Relaxed structures: ScAsO3

One point defect at a time was put into ScAsO3: Sc vacancy; Ne interstitial. The perfect cell has 35 atoms. Its lattice was held, and the atoms relaxed.

ScAsO3 (R3m), relaxed in r2SCAN (VASP):
{"group": "R3m", "cell": {"a": 5.765, "c": 7.633}, "sites": [["As", "3a", 0, 0, 0.3613], ["O", "9b", 0.1859, 0.3717, 0.8897], ["Sc", "3a", 0, 0, 0.9984]]}

A neutral Sc vacancy in ScAsO3 (R3m), 35-atom cell, spin-polarized, relaxed in r2SCAN (VASP):
{"group": "R3", "cell": {"a": 15.252, "c": 7.633}, "sites": [["As", "3a", 0, 0, 0.9248], ["As", "9b", 0.052, 0.2416, 0.2981], ["As", "9b", 0.1557, 0.715, 0.6214], ["O", "9b", 0.0272, 0.1114, 0.8024], ["O", "9b", 0.0381, 0.755, 0.0965], ["O", "9b", 0.0735, 0.3477, 0.4324], ["O", "9b", 0.0826, 0.8626, 0.4353], ["O", "9b", 0.1126, 0.0859, 0.0751], ["O", "9b", 0.1736, 0.8168, 0.7658], ["O", "9b", 0.1773, 0.4559, 0.1018], ["Sc", "9b", 0.0487, 0.2311, 0.6647], ["Sc", "9b", 0.1421, 0.7199, 0.9972]]}

A neutral Sc vacancy in ScAsO3 (R3m), 35-atom cell, spin-polarized, relaxed in PBEsol (VASP):
{"group": "R3", "cell": {"a": 15.19, "c": 7.571}, "sites": [["As", "3a", 0, 0, 0.0705], ["As", "9b", 0.0487, 0.8235, 0.049], ["As", "9b", 0.1429, 0.4241, 0.3724], ["O", "9b", 0.0158, 0.4076, 0.9], ["O", "9b", 0.0218, 0.5158, 0.5678], ["O", "9b", 0.0284, 0.9144, 0.9178], ["O", "9b", 0.0554, 0.2118, 0.5646], ["O", "9b", 0.0881, 0.7054, 0.5715], ["O", "9b", 0.1133, 0.0291, 0.1945], ["O", "9b", 0.1955, 0.749, 0.232], ["Sc", "9b", 0.0532, 0.8089, 0.6719], ["Sc", "9b", 0.1524, 0.4366, 0.0025]]}

A neutral Ne interstitial in ScAsO3 (R3m), 35-atom cell, relaxed in r2SCAN (VASP):
{"group": "R3", "cell": {"a": 15.252, "c": 7.633}, "sites": [["As", "3a", 0, 0, 0.6525], ["As", "9b", 0.0471, 0.238, 0.3057], ["As", "9b", 0.1412, 0.7156, 0.6352], ["Ne", "3a", 0, 0, 0.311], ["O", "9b", 0.0205, 0.106, 0.7873], ["O", "9b", 0.0358, 0.739, 0.1084], ["O", "9b", 0.0686, 0.3431, 0.4443], ["O", "9b", 0.0846, 0.8693, 0.4428], ["O", "9b", 0.1363, 0.1084, 0.1049], ["O", "9b", 0.1625, 0.8205, 0.7757], ["O", "9b", 0.1802, 0.4552, 0.11], ["Sc", "3a", 0, 0, 0.0066], ["Sc", "9b", 0.0466, 0.2368, 0.6693], ["Sc", "9b", 0.1422, 0.714, 0.9988]]}

A neutral Ne interstitial in ScAsO3 (R3m), 35-atom cell, relaxed in PBEsol (VASP):
{"group": "R3", "cell": {"a": 15.19, "c": 7.571}, "sites": [["As", "3a", 0, 0, 0.3501], ["As", "9b", 0.0488, 0.8074, 0.0348], ["As", "9b", 0.1419, 0.4281, 0.364], ["Ne", "3a", 0, 0, 0.6876], ["O", "9b", 0.0081, 0.5125, 0.5565], ["O", "9b", 0.0107, 0.4021, 0.8873], ["O", "9b", 0.0276, 0.8919, 0.8946], ["O", "9b", 0.059, 0.212, 0.5557], ["O", "9b", 0.0721, 0.7031, 0.5571], ["O", "9b", 0.1067, 0.0207, 0.2117], ["O", "9b", 0.202, 0.751, 0.223], ["Sc", "3a", 0, 0, 0.9939], ["Sc", "9b", 0.0473, 0.809, 0.6683], ["Sc", "9b", 0.1433, 0.4298, 0.9977]]}
